Relaxed structures from a DFT study of these cases:
- an O vacancy with added S near the interface of amorphous Al2O3 on amorphous In3GaZn2O8
- an O vacancy near the interface of amorphous Al2O3 on amorphous In3GaZn2O8

They can include metastable forms and reference structures, such as a clean host or a free molecule. Learned potentials proposed many of the starting structures, and made any amorphous part.

A periodic cell (Al52Ga10In30O157SZn20, charge +3, net moment 1 μB), relaxed in r2SCAN:
270
Lattice="11 0 0 0 11 0 0 0 26.1985" pbc="T T T"
O 0.318 10.066 0.225
O 7.526 9.474 0.276
In 8.213 3.54 0.363
O 5.433 7.117 0.404
In 2.527 3.73 0.607
Zn 3.595 0.337 0.743
Zn 6.919 0.252 0.783
O 9.162 5.212 0.987
Ga 5.683 5.269 0.99
O 5.992 3.234 1.118
In 3.432 7.441 1.131
In 9.4 9.143 1.068
O 1.302 7.739 1.191
O 3.815 5.207 1.409
In 0.04 6.049 1.392
Zn 0.032 2.437 1.608
O 9.168 2.263 1.674
O 3.257 9.672 1.717
O 3.277 2.047 1.881
Zn 1.326 9.748 1.963
O 1.026 3.971 2.293
O 5.822 0.133 2.412
O 9.413 7.513 2.384
O 0.845 0.815 2.565
O 8.83 10.563 2.553
In 5.315 2.152 2.745
O 6.469 5.703 2.692
Zn 8.401 5.767 2.687
O 3.977 7.259 3.18
Ga 2.309 1.601 3.45
Zn 4.072 5.165 3.396
Ga 10.294 0.143 3.496
Zn 8.85 2.78 3.48
In 4.273 9.515 3.528
O 0.533 6.526 3.618
O 0.194 9.469 3.612
O 7.145 2.02 3.899
O 9.393 4.553 4.003
Ga 10.162 7.76 4.076
In 7.239 10.749 4.093
O 3.504 0.407 4.237
O 4.656 3.51 4.196
Zn 2.288 7.138 4.227
In 0.593 4.457 4.319
O 6.107 8.986 4.258
In 6.313 6.922 4.517
O 10.036 1.574 4.591
O 2.612 5.318 4.827
O 1.751 2.601 4.917
O 8.471 7.152 4.965
O 2.892 8.751 5.147
Zn 1.127 9.53 5.334
O 8.81 10.242 5.525
In 6.277 2.899 5.593
O 6.772 5.012 5.653
O 6.298 0.603 5.934
O 10.78 8.139 5.876
Zn 4.246 0.558 5.98
In 8.88 5.061 6.025
In 3.106 3.915 6.176
O 0.029 4.841 6.343
O 5.14 6.971 6.287
In 9.1 1.124 6.421
Zn 1.147 1.605 6.513
O 4.459 2.402 6.635
In 8.804 8.45 6.717
O 8.1 3.017 6.774
O 1.255 10.672 6.836
Zn 0.304 6.6 7.029
In 3.807 8.318 7.008
Zn 5.808 5.472 7.288
O 10.605 1.811 7.604
O 9.256 6.49 7.647
O 4.267 10.373 7.565
O 2.04 2.948 7.791
O 1.688 7.809 7.822
O 7.101 8.894 7.808
In 6.351 10.888 7.925
O 4.14 4.717 8.089
Ga 0.866 9.523 8.181
O 8.265 0.63 8.339
In 3.937 2.533 8.686
O 10.11 9.264 8.818
In 7.758 2.807 8.874
O 5.89 1.764 9.009
In 0.292 3.119 9
O 6.79 4.84 8.95
O 4.253 8.085 9.1
Zn 8.611 5.649 9.282
In 6.455 8.153 9.568
Zn 2.261 7.535 9.707
O 9.429 3.889 9.765
O 1.72 9.69 9.832
In 3.841 10.135 9.755
In 9.236 0.009 10.032
O 3.136 1.089 9.956
In 4.821 5.215 10.019
O 5.973 10.132 10.223
O 10.763 1.379 10.426
O 8.447 7.304 10.374
Ga 10.114 8.121 10.352
O 0.487 6.957 10.567
Zn 1.426 0.454 10.704
O 4.424 3.273 10.742
O 1.335 3.734 10.741
O 7.957 1.666 10.879
Zn 5.937 1.751 10.98
O 3.172 6.333 10.958
O 5.959 6.701 10.95
Ga 2.811 2.861 11.626
O 9.84 9.564 11.551
In 9.58 2.585 11.768
In 1.403 5.54 11.835
O 3.706 9.45 11.952
Zn 7.613 7.013 12.168
O 2.074 1.34 12.347
In 4.485 7.445 12.253
Zn 5.608 10.242 12.26
O 5.489 1.087 12.707
O 2.821 4.236 12.874
S 5.59 4.559 12.938
O 6.228 8.527 12.865
O 7.133 5.015 12.981
O 9.573 4.091 13.133
O 10.135 1.246 13.386
Ga 9.965 9.044 13.351
O 8.694 7.698 13.589
O 0.661 8.354 13.691
In 2.521 9.39 13.654
Ga 0.946 1.376 13.77
O 0.694 5.659 13.845
O 3.407 7.282 13.979
Zn 3.466 5.153 14.305
Ga 6.163 1.439 14.363
Al 8.149 4.242 14.387
Al 10.86 4.221 14.357
O 7.688 2.511 14.51
O 1.44 10.872 14.622
O 0.957 2.927 14.742
In 7.169 8.744 14.725
Al 0.724 7.056 14.912
O 9.435 9.914 14.927
O 6.552 10.709 15.007
In 9.228 1.087 15.331
O 9.587 4.541 15.546
O 7.384 5.56 15.489
O 3.141 9.289 15.675
O 10.293 7.281 15.914
Al 3.699 7.592 15.937
O 5.333 1.634 16.034
O 4.129 5.75 15.977
O 5.694 7.658 15.951
O 1.968 6.762 16.09
Al 8.88 6.259 16.32
Al 1.948 10.475 16.335
O 2.993 3.554 16.353
Al 5.843 5.81 16.433
Al 9.851 8.969 16.416
Al 1.305 2.661 16.605
O 10.482 2.113 16.729
O 8.185 8.192 16.703
Al 6.275 0.258 16.832
Al 2.384 5.176 16.839
O 8.111 0.325 16.945
O 2.117 1.127 16.867
Al 4.521 2.896 17.005
O 0.388 9.696 16.965
O 0.705 4.375 17.081
O 5.761 4.159 17.246
Al 9.872 3.748 17.327
O 5.563 9.769 17.461
Al 6.548 8.201 17.558
O 8.174 2.991 17.668
O 8.947 5.315 17.819
O 3.855 7.717 17.891
O 6.613 6.368 18.009
Al 7.294 4.451 18.143
O 2.646 10.229 18.175
Al 8.077 1.401 18.351
Al 4.131 9.369 18.406
O 4.105 2.105 18.496
O 2.585 5.34 18.564
O 6.397 0.978 18.661
Al 2.544 1.131 18.746
Al 0.898 9.611 18.715
O 1.442 2.595 18.769
Al 2.806 6.975 19.134
O 10.242 3.53 19.169
Al 1.121 4.389 19.165
O 10.181 9.103 19.247
O 1.401 8.013 19.265
O 6.818 8.467 19.294
O 0.822 0.239 19.518
O 9.324 0.943 19.482
Al 10.899 1.888 19.519
O 0.081 5.796 19.503
Al 7.221 6.761 19.765
Al 5.095 1.541 19.892
O 7.502 4.698 19.898
Al 9.448 5.07 19.912
Al 10.67 7.459 19.966
O 8.925 6.834 20.108
O 4.511 9.376 20.142
Al 9.438 10.335 20.253
O 3.382 0.824 20.409
Al 6.291 9.701 20.491
O 3.507 6.744 20.736
O 5.897 2.82 20.95
O 1.825 4.28 20.936
O 5.985 6.326 20.954
O 7.952 10.056 21.044
O 5.773 0.359 21.166
O 0.411 1.91 21.258
Al 6.169 4.571 21.315
Al 0.892 0.202 21.444
Al 3.679 10.346 21.446
O 1.958 9.8 21.5
O 9.836 4.65 21.619
Al 2.907 5.432 21.725
O 0.106 7.454 21.685
O 10.351 10.422 21.735
Al 4.9 7.446 21.829
Al 1.321 3.076 22.116
O 6.157 8.744 22.077
Al 6.544 1.649 22.231
O 4.348 4.533 22.274
Al 1.653 8.158 22.422
Al 0.07 5.764 22.538
O 3.538 8.429 22.643
O 8.178 2.289 22.669
Al 7.593 9.56 22.701
O 7.176 4.816 22.834
O 1.854 6.305 22.84
O 2.705 2.363 22.996
Al 8.822 4.09 22.964
O 4.013 10.95 23.187
O 0.612 4.047 23.349
O 0.971 0.396 23.404
Al 10.449 10.017 23.438
O 7.044 0.08 23.535
Al 4.117 3.286 23.483
O 8.992 8.899 23.528
O 5.075 6.708 23.607
O 5.559 2.268 23.65
Al 2.623 0.79 23.821
O 9.773 5.861 23.792
O 0.728 8.821 23.898
Al 6.495 5.806 24.143
Al 8.535 1.513 24.251
Al 4.085 8.042 24.264
Al 5.407 10.892 24.306
Al 9.214 7.359 24.447
O 9.82 0.334 24.589
O 9.326 3.338 24.609
O 7.489 7.134 24.82
O 5.337 9.189 24.849
Al 0.044 3.845 24.973
O 3.976 3.366 25.263
Al 0.52 0.599 25.365
O 2.767 7.994 25.378
O 2.34 0.523 25.502
O 6.439 4.64 25.478
O 7.425 1.802 25.629
Al 5.658 2.597 25.559
Al 0.975 8.399 25.647
O 5.164 0.786 25.833
O 10.233 7.737 25.832
Al 6.505 8.248 25.81
O 0.509 2.332 25.862
O 0.966 4.962 25.983

A periodic cell (Al52Ga10In30O157SZn20, charge +4), relaxed in HSE06:
270
Lattice="11 0 0 0 11 0 0 0 26.1985" pbc="T T T"
O 0.302 10.05 0.223
O 7.506 9.454 0.285
In 8.21 3.538 0.357
O 5.413 7.125 0.384
In 2.533 3.732 0.599
Zn 3.589 0.329 0.748
Zn 6.885 0.225 0.783
O 9.161 5.205 0.985
Ga 5.672 5.282 0.966
O 5.995 3.239 1.115
In 3.43 7.458 1.117
In 9.376 9.137 1.059
O 1.303 7.714 1.168
O 3.81 5.21 1.387
In 0.031 6.047 1.374
Zn 0.021 2.468 1.592
O 9.157 2.292 1.693
O 3.237 9.67 1.746
O 3.26 2.051 1.897
Zn 1.301 9.729 1.95
O 1.004 4.007 2.297
O 5.794 0.173 2.424
O 9.413 7.529 2.384
O 0.803 0.833 2.542
O 8.801 10.557 2.556
In 5.313 2.174 2.73
O 6.442 5.723 2.673
Zn 8.377 5.803 2.655
O 3.943 7.257 3.174
Ga 2.267 1.579 3.435
Zn 4.034 5.157 3.361
Ga 10.267 0.162 3.46
Zn 8.823 2.799 3.487
O 0.521 6.569 3.637
O 0.179 9.498 3.61
In 4.205 9.502 3.571
O 7.129 2.024 3.94
O 9.351 4.582 3.989
Ga 10.148 7.797 4.076
In 7.179 10.749 4.083
O 4.61 3.488 4.186
O 6.064 8.988 4.207
O 3.387 0.362 4.281
In 0.54 4.508 4.295
Zn 2.289 7.131 4.264
In 6.26 6.941 4.483
O 10.035 1.568 4.607
O 2.593 5.295 4.812
O 1.661 2.575 4.896
O 8.416 7.194 4.948
O 2.901 8.722 5.221
Zn 1.136 9.523 5.321
O 8.704 10.278 5.539
In 6.241 2.922 5.587
O 6.713 5.035 5.614
O 6.17 0.571 5.922
O 10.72 8.21 5.881
Zn 4.167 0.554 6.01
In 3.045 3.795 6.03
In 8.837 5.137 5.981
O 10.982 4.897 6.3
O 5.151 7.06 6.305
In 9.017 1.192 6.359
Zn 1.028 1.575 6.516
O 4.436 2.429 6.637
O 8.097 3.101 6.727
In 8.689 8.49 6.685
O 1.279 10.683 6.811
Zn 0.268 6.666 7.007
In 3.814 8.339 7.115
Zn 5.803 5.548 7.26
O 9.247 6.591 7.578
O 2.002 2.888 7.727
O 4.178 10.415 7.697
O 10.523 1.609 7.805
O 1.708 7.847 7.869
In 6.254 10.898 7.935
O 7.119 8.94 8.003
O 8.086 0.745 8.173
O 4.162 4.729 8.196
Ga 0.929 9.557 8.176
In 3.922 2.661 8.668
In 7.696 2.996 8.82
O 6.862 5.029 8.878
O 10.185 9.434 8.897
O 5.866 1.939 8.992
In 0.384 3.079 9.077
Zn 8.704 5.784 9.231
O 4.276 8.066 9.225
In 9.524 0.427 9.512
O 9.53 3.993 9.617
Zn 2.342 7.561 9.797
O 1.751 9.833 9.826
In 6.563 8.309 9.866
In 3.795 10.229 9.905
In 4.907 5.454 9.963
O 3.523 1.358 10.242
O 5.902 10.291 10.283
O 8.562 7.385 10.446
Ga 10.203 8.257 10.416
O 1.897 3.709 10.502
O 0.545 7.003 10.523
O 10.875 1.527 10.563
O 8.081 1.784 10.672
Zn 6.122 1.548 10.916
O 3.201 6.261 11.119
O 6.056 6.716 11.127
O 5.262 3.703 11.196
Zn 0.839 10.905 11.203
Ga 2.683 2.375 11.515
In 1.337 5.43 11.688
O 10.301 9.64 11.687
In 9.376 2.944 11.758
O 3.619 9.426 11.979
Zn 7.91 6.455 12.165
O 1.874 1.03 12.42
O 10.9 4.136 12.426
Zn 5.43 10.27 12.409
In 4.504 7.37 12.45
O 8.024 4.535 12.595
O 5.487 1.123 12.695
S 5.046 4.089 12.713
O 3.485 3.564 12.895
O 6.112 8.62 12.929
Ga 10.04 8.909 13.401
O 8.653 7.681 13.494
O 10.052 1.71 13.561
O 0.724 8.208 13.693
In 2.506 9.399 13.745
Ga 0.829 1.339 13.891
O 1.284 5.472 14.057
O 3.354 7.462 14.085
Al 0.064 4.151 14.173
Al 7.963 4.205 14.317
Ga 6.112 1.426 14.374
O 7.603 2.499 14.578
Zn 2.94 4.341 14.609
O 1.222 2.925 14.75
In 7.16 8.732 14.673
O 1.288 10.804 14.707
O 9.475 9.903 14.887
O 9.589 4.617 15
Al 0.919 6.982 14.951
O 6.602 10.726 15.012
O 7.269 5.535 15.304
In 9.125 1.09 15.361
O 10.336 7.23 15.756
O 3.147 9.343 15.772
O 4.044 5.679 15.88
Al 3.69 7.581 15.929
O 5.663 7.615 15.936
O 5.277 1.582 16.049
Al 8.905 6.184 16
O 1.972 6.865 16.313
Al 9.879 8.895 16.338
Al 5.765 5.775 16.359
Al 1.895 10.441 16.409
O 3.009 3.536 16.451
O 10.487 2.175 16.625
O 8.188 8.148 16.578
Al 1.301 2.646 16.694
Al 6.274 0.227 16.834
O 2.085 1.097 16.924
Al 2.409 5.241 16.923
O 8.104 0.309 16.981
O 0.353 9.63 17.027
Al 4.559 2.847 17.076
O 0.709 4.376 17.072
O 5.781 4.125 17.186
Al 9.901 3.706 17.389
O 5.583 9.731 17.447
O 8.952 5.246 17.489
Al 6.559 8.143 17.509
O 8.196 2.955 17.685
O 6.636 6.311 17.94
O 3.905 7.674 17.93
Al 7.335 4.469 18.046
O 2.626 10.195 18.238
Al 8.047 1.381 18.386
Al 4.139 9.344 18.382
O 4.075 2.094 18.556
O 2.597 5.312 18.64
O 6.362 0.972 18.65
Al 2.524 1.086 18.8
O 1.411 2.582 18.783
Al 0.892 9.564 18.775
O 10.219 3.51 19.198
Al 1.137 4.375 19.224
Al 2.835 6.968 19.166
O 1.406 7.962 19.312
O 6.82 8.414 19.254
O 10.204 9.069 19.33
O 9.315 0.927 19.499
O 0.056 5.743 19.52
O 0.807 0.227 19.551
Al 10.883 1.867 19.574
Al 7.223 6.71 19.712
O 7.544 4.686 19.823
Al 5.085 1.501 19.925
Al 9.447 5.025 20.006
Al 10.669 7.415 19.983
O 8.927 6.778 20.064
O 4.518 9.361 20.129
Al 9.446 10.319 20.275
O 3.377 0.776 20.451
Al 6.294 9.657 20.466
O 3.527 6.714 20.764
O 6.002 6.286 20.927
O 5.911 2.804 20.955
O 1.827 4.265 20.976
O 7.953 10.002 21.023
O 5.817 0.341 21.159
O 0.417 1.902 21.289
Al 6.176 4.547 21.31
Al 0.882 0.187 21.48
O 1.914 9.761 21.502
Al 3.649 10.26 21.464
O 9.838 4.61 21.676
O 0.087 7.398 21.707
Al 2.919 5.416 21.76
Al 4.918 7.416 21.815
O 10.323 10.445 21.771
O 6.161 8.714 22.058
Al 6.556 1.629 22.229
Al 1.327 3.06 22.152
O 4.356 4.507 22.297
Al 1.629 8.132 22.424
Al 0.079 5.737 22.582
O 3.543 8.441 22.609
O 8.173 2.284 22.693
Al 7.587 9.541 22.684
O 7.171 4.806 22.833
O 1.864 6.3 22.862
O 2.706 2.347 23.023
Al 8.809 4.074 23.009
O 4.006 10.929 23.184
O 0.976 0.379 23.417
O 0.626 4.043 23.376
O 7.061 0.066 23.531
Al 4.127 3.254 23.494
O 8.976 8.882 23.53
Al 10.428 9.998 23.456
O 5.064 6.71 23.592
O 5.553 2.214 23.658
Al 2.627 0.769 23.831
O 9.768 5.839 23.819
O 0.709 8.801 23.896
Al 6.479 5.802 24.133
Al 4.082 8.063 24.238
Al 8.519 1.482 24.258
Al 5.411 10.908 24.286
Al 9.204 7.345 24.449
O 9.818 0.321 24.599
O 9.326 3.323 24.632
O 7.477 7.123 24.811
O 5.344 9.196 24.82
Al 0.042 3.824 24.986
O 3.986 3.342 25.271
Al 0.519 0.584 25.363
O 2.772 8.021 25.367
O 2.336 0.504 25.508
O 6.432 4.644 25.475
O 7.42 1.796 25.636
Al 5.66 2.575 25.568
Al 0.967 8.393 25.641
O 5.164 0.768 25.838
O 10.218 7.737 25.834
Al 6.492 8.245 25.784
O 0.508 2.314 25.864
O 0.966 4.933 25.994

A periodic cell (Al52Ga10In30O157SZn20, charge +4), relaxed in HSE06:
270
Lattice="11 0 0 0 11 0 0 0 26.1985" pbc="T T T"
O 0.317 10.04 0.214
In 8.228 3.552 0.334
O 7.524 9.456 0.272
O 5.432 7.13 0.401
In 2.536 3.728 0.573
Zn 3.614 0.306 0.722
Zn 6.928 0.237 0.767
O 9.168 5.193 1.037
Ga 5.687 5.28 0.962
In 9.395 9.134 1.037
O 5.996 3.243 1.106
In 3.442 7.452 1.117
O 1.314 7.703 1.184
O 3.813 5.213 1.363
In 0.047 6.025 1.378
Zn 0.033 2.459 1.584
O 9.167 2.3 1.674
O 3.24 9.669 1.746
O 3.272 2.041 1.857
Zn 1.298 9.717 1.945
O 0.993 4.017 2.287
O 5.824 0.165 2.402
O 9.433 7.527 2.365
O 0.804 0.798 2.526
O 8.807 10.559 2.526
In 5.316 2.158 2.703
O 6.447 5.718 2.676
Zn 8.379 5.824 2.684
O 3.954 7.247 3.185
Zn 4.013 5.168 3.325
Ga 2.288 1.538 3.373
Ga 10.257 0.148 3.47
Zn 8.84 2.822 3.457
O 0.172 9.484 3.609
In 4.202 9.508 3.564
O 0.511 6.534 3.676
O 7.131 2.051 3.906
In 7.2 10.74 4.046
O 4.6 3.499 4.143
O 9.381 4.581 4.076
Ga 10.144 7.782 4.059
O 6.05 9.014 4.236
O 3.49 0.416 4.26
In 0.537 4.471 4.319
Zn 2.288 7.12 4.278
In 6.222 6.953 4.47
O 10.01 1.581 4.579
O 1.645 2.54 4.794
O 2.557 5.269 4.791
O 8.396 7.192 4.901
O 2.882 8.749 5.186
Zn 1.096 9.491 5.33
In 6.27 2.985 5.542
O 8.779 10.284 5.469
O 6.659 5.08 5.602
In 3.116 3.698 5.874
O 10.714 8.154 5.866
Zn 4.327 0.561 5.977
O 6.357 0.625 5.978
In 8.771 5.15 6.024
In 8.847 1.238 6.272
O 5.114 7.075 6.284
Zn 1.054 1.466 6.39
O 0.007 4.78 6.508
O 4.54 2.434 6.611
In 8.678 8.502 6.627
O 8.059 3.163 6.724
O 1.235 10.605 6.854
Zn 0.232 6.65 7.037
In 3.823 8.404 7.077
Zn 5.695 5.545 7.257
O 2.044 2.827 7.49
O 9.194 6.607 7.54
O 10.517 1.691 7.58
O 4.208 10.485 7.652
O 1.742 7.734 7.823
O 7.126 9.048 7.896
In 6.256 0.02 8.072
O 8.11 0.869 8.25
O 4.102 4.705 8.225
Ga 0.99 9.403 8.177
In 0.269 3.546 8.408
In 3.843 2.632 8.603
O 10.228 9.288 8.829
In 7.674 3.046 8.88
O 6.783 5.083 8.854
In 9.829 0.351 9.084
O 5.801 2.003 9.096
O 4.232 8.144 9.146
Zn 8.626 5.826 9.239
O 9.5 4.076 9.346
In 6.438 8.29 9.639
Zn 2.33 7.476 9.789
O 1.753 9.695 9.845
In 3.756 10.259 9.934
In 4.88 5.364 9.999
O 1.518 3.657 10.149
O 3.37 1.372 10.168
O 5.874 10.254 10.225
O 8.488 7.421 10.412
Ga 10.193 8.141 10.429
O 10.815 1.237 10.544
O 0.52 6.871 10.489
O 7.902 2.19 10.815
O 5.963 6.822 10.996
Zn 6.015 1.882 11.089
O 3.195 6.234 11.065
Ga 2.297 2.369 11.297
Zn 0.763 10.671 11.273
O 5.441 3.892 11.452
In 1.357 5.205 11.635
In 9.633 2.486 11.722
O 10.289 9.454 11.741
O 3.699 9.416 12.001
Zn 7.614 7.011 12.198
O 1.766 0.941 12.341
Zn 5.575 10.21 12.296
O 10.657 4.083 12.441
In 4.476 7.332 12.435
O 2.758 3.712 12.487
O 5.497 1.058 12.738
S 5.608 4.566 12.876
O 7.205 4.928 12.935
O 6.228 8.529 12.932
O 10.022 1.393 13.531
Ga 10.078 8.86 13.493
O 8.682 7.648 13.654
O 0.78 8.23 13.772
In 2.592 9.387 13.787
Ga 0.824 1.242 13.871
O 1.183 5.452 14.076
O 3.439 7.482 14.126
Al 10.973 4.185 14.163
Zn 2.806 3.887 14.339
Ga 6.125 1.397 14.394
O 7.614 2.511 14.549
Al 7.844 4.247 14.515
O 1.044 2.853 14.745
O 1.387 10.789 14.737
In 7.17 8.743 14.768
O 9.504 4.629 15.005
Al 0.921 6.953 14.974
O 9.507 9.876 14.969
O 6.65 10.733 15.067
In 9.124 1.04 15.396
O 7.27 5.554 15.552
O 10.365 7.226 15.828
O 3.229 9.365 15.827
O 4.094 5.768 16.047
Al 3.721 7.596 15.981
O 5.728 7.677 16.018
O 5.311 1.605 16.066
Al 8.899 6.255 16.124
O 3.034 3.525 16.261
O 1.988 6.891 16.317
Al 9.936 8.886 16.416
Al 1.954 10.443 16.438
Al 5.756 5.832 16.52
O 10.454 2.149 16.672
Al 1.26 2.627 16.677
O 8.246 8.142 16.686
Al 2.489 5.243 16.812
Al 6.29 0.263 16.89
O 2.1 1.115 16.926
O 8.112 0.323 17.038
Al 4.563 2.884 17.054
O 0.724 4.353 17.053
O 0.409 9.646 17.059
O 5.774 4.147 17.291
Al 9.908 3.712 17.411
O 5.623 9.774 17.529
O 9 5.269 17.585
Al 6.604 8.188 17.587
O 8.196 2.987 17.685
O 6.656 6.349 18.05
O 3.934 7.71 17.971
Al 7.351 4.495 18.098
O 2.657 10.231 18.272
Al 8.066 1.423 18.416
Al 4.16 9.367 18.422
O 4.071 2.134 18.537
O 2.624 5.298 18.564
O 6.375 1.038 18.674
Al 2.54 1.115 18.797
O 1.419 2.588 18.779
Al 0.925 9.581 18.801
Al 2.845 6.947 19.139
O 10.232 3.515 19.208
Al 1.173 4.389 19.176
O 1.433 7.973 19.326
O 6.869 8.454 19.324
O 10.224 9.081 19.335
O 9.327 0.947 19.525
O 0.099 5.753 19.523
O 0.819 0.242 19.568
Al 10.898 1.881 19.585
Al 7.262 6.747 19.775
Al 5.09 1.55 19.919
O 7.573 4.693 19.875
Al 9.483 5.039 19.999
Al 10.705 7.425 19.989
O 8.969 6.792 20.093
O 4.542 9.377 20.169
Al 9.46 10.329 20.284
O 3.399 0.817 20.446
Al 6.312 9.695 20.508
O 3.552 6.714 20.743
O 1.868 4.269 20.948
O 5.918 2.833 20.96
O 6.035 6.316 20.972
O 7.971 10.046 21.06
O 5.821 0.374 21.169
O 0.43 1.913 21.301
Al 6.208 4.57 21.316
Al 0.893 0.201 21.487
O 1.946 9.79 21.511
Al 3.671 10.309 21.46
O 9.87 4.619 21.674
Al 2.943 5.424 21.745
O 0.111 7.416 21.715
Al 4.925 7.443 21.816
O 10.347 10.44 21.777
Al 1.359 3.077 22.131
O 6.175 8.743 22.094
Al 6.568 1.659 22.224
O 4.376 4.524 22.302
Al 1.657 8.141 22.422
Al 0.103 5.747 22.577
O 3.548 8.433 22.623
O 8.192 2.287 22.69
Al 7.613 9.552 22.708
O 7.199 4.807 22.844
O 1.886 6.302 22.85
O 2.728 2.35 23.014
Al 8.836 4.076 23.001
O 4.025 10.938 23.187
O 0.988 0.385 23.427
O 0.661 4.049 23.366
Al 4.144 3.265 23.485
O 9.001 8.881 23.541
Al 10.453 9.995 23.46
O 7.087 0.073 23.558
O 5.083 6.718 23.606
O 5.574 2.232 23.657
Al 2.642 0.777 23.829
O 9.794 5.838 23.82
O 0.736 8.803 23.9
Al 6.498 5.807 24.131
Al 8.52 1.464 24.248
Al 4.091 8.057 24.246
Al 5.429 10.902 24.287
Al 9.225 7.341 24.447
O 9.83 0.318 24.603
O 9.348 3.328 24.627
O 7.497 7.125 24.816
O 5.345 9.197 24.837
Al 0.063 3.823 24.968
O 3.999 3.347 25.263
Al 0.536 0.583 25.355
O 2.783 8.01 25.378
O 2.352 0.5 25.504
O 6.455 4.652 25.477
O 7.436 1.804 25.634
Al 5.672 2.578 25.56
Al 0.983 8.382 25.641
O 5.184 0.771 25.831
O 10.24 7.722 25.832
Al 6.504 8.244 25.785
O 0.536 2.316 25.859
O 0.975 4.937 25.981
